Relaxed structures: CF on HfS3

In the stack, the two sheets are strained by up to about 3% to share a cell.

The stack (C32F32Hf10S30), relaxed in r2SCAN+rVV10:
104
Lattice="9.0517 0 0 2.9252 10.156 0 0 0 26.1376" pbc="T T F"
S 1.255 0.116 7.013
S 2.429 1.821 7.009
S 7.269 2.148 7.015
S 8.446 3.851 7.008
S 4.233 4.178 7.017
S 5.411 5.881 7.007
S 10.252 6.209 7.014
S 2.376 7.915 7.009
S 7.217 8.242 7.012
S 8.393 9.946 7.009
Hf 9.324 8.08 8.549
Hf 6.288 10.112 8.549
Hf 9.378 1.986 8.55
Hf 6.343 4.018 8.551
Hf 3.307 6.049 8.551
S 4.853 1.988 9.481
S 1.818 4.016 9.481
S 7.835 6.049 9.479
S 4.797 8.081 9.48
S 10.815 10.112 9.48
S 1.847 0.971 10.392
S 7.862 3.004 10.393
S 4.827 5.036 10.393
S 10.841 7.066 10.392
S 7.808 9.098 10.391
Hf 6.372 0.975 11.322
Hf 3.335 3.003 11.325
Hf 9.353 5.034 11.323
Hf 6.317 7.067 11.321
Hf 3.28 9.097 11.323
S 8.483 0.812 12.855
S 4.268 1.134 12.86
S 5.438 2.843 12.86
S 1.23 3.168 12.866
S 2.405 4.873 12.863
S 7.246 5.198 12.856
S 8.426 6.901 12.857
S 4.21 7.229 12.861
S 5.385 8.935 12.859
S 10.225 9.268 12.863
F 7.971 0.593 15.903
F 1.367 1.228 15.898
F 3.812 1.866 15.901
F 6.26 2.497 15.903
F 8.703 3.133 15.898
F 2.1 3.768 15.903
F 4.545 4.402 15.898
F 6.988 5.037 15.906
F 9.436 5.67 15.897
F 2.83 6.307 15.9
F 5.279 6.941 15.9
F 7.718 7.577 15.902
F 10.166 8.209 15.9
F 3.561 8.846 15.897
F 6.009 9.483 15.902
F 8.453 10.115 15.899
C 7.972 0.593 17.28
C 1.366 1.229 17.275
C 3.812 1.864 17.279
C 6.258 2.498 17.28
C 8.703 3.133 17.276
C 2.098 3.768 17.279
C 4.544 4.402 17.275
C 6.989 5.037 17.283
C 9.435 5.671 17.275
C 2.829 6.307 17.276
C 5.275 6.941 17.277
C 7.72 7.577 17.279
C 10.166 8.21 17.277
C 3.56 8.846 17.275
C 6.007 9.481 17.279
C 8.452 10.115 17.277
C 0.312 0.17 17.76
C 2.757 0.805 17.761
C 5.203 1.439 17.762
C 7.649 2.074 17.763
C 1.043 2.709 17.76
C 3.489 3.344 17.762
C 5.935 3.978 17.763
C 8.381 4.612 17.761
C 1.775 5.248 17.761
C 4.22 5.882 17.759
C 6.666 6.517 17.765
C 9.112 7.152 17.76
C 2.506 7.787 17.76
C 4.952 8.422 17.76
C 7.397 9.057 17.763
C 9.843 9.69 17.762
F 0.314 0.17 19.136
F 2.757 0.807 19.137
F 5.204 1.439 19.138
F 7.651 2.076 19.139
F 1.043 2.708 19.136
F 3.491 3.346 19.138
F 5.932 3.978 19.139
F 8.384 4.613 19.138
F 1.774 5.25 19.137
F 4.221 5.883 19.136
F 6.665 6.52 19.141
F 9.113 7.151 19.137
F 2.507 7.788 19.136
F 4.951 8.422 19.136
F 7.398 9.058 19.139
F 9.843 9.691 19.138
